Relaxed surfaces of HfZrC (Imma)

Miller indices refer to the conventional cell with roughly a = 6.6 Å, b = 6.6 Å, c = 9.3 Å. A slab's termination, or an adsorbate's site, needn't be the most stable one. Unless it was free, the lattice is the bulk crystal's, which may come from another functional.

A (001) slab (12 C, 12 Hf and 12 Zr atoms), relaxed in r2SCAN with the first 12 atoms held:
36
Lattice="6.5779 0 0 0 6.6189 0 0 0 26.7937" pbc="T T F"
C 3.289 0 12.206
Zr 1.709 1.655 12.24
Zr 4.868 1.655 12.24
C 3.289 3.309 12.206
Zr 1.709 4.964 12.172
Zr 4.868 4.964 12.172
Hf 3.289 0.097 14.461
C 1.644 1.655 14.542
C 4.933 1.655 14.542
Hf 3.289 3.213 14.461
Hf 0 0.097 14.622
Hf 0 3.213 14.622
C 0 0.019 7.532
C 0 3.29 7.532
Zr 1.557 4.964 7.638
Zr 5.021 4.964 7.638
Zr 1.536 1.655 7.685
Zr 5.042 1.655 7.685
Hf 0 3.391 9.834
Hf 0 6.537 9.834
Hf 3.289 3.409 9.933
C 1.637 4.964 9.887
C 4.941 4.964 9.887
Hf 3.289 6.519 9.933
Zr 1.569 1.655 16.859
Zr 5.009 1.655 16.859
C 0 3.32 16.865
Zr 1.599 4.964 16.882
Zr 4.979 4.964 16.882
C 0 6.608 16.865
Hf 0 3.424 19.078
Hf 3.289 3.461 19.098
Hf 0 6.505 19.078
Hf 3.289 6.468 19.098
C 1.658 4.964 19.276
C 4.92 4.964 19.276
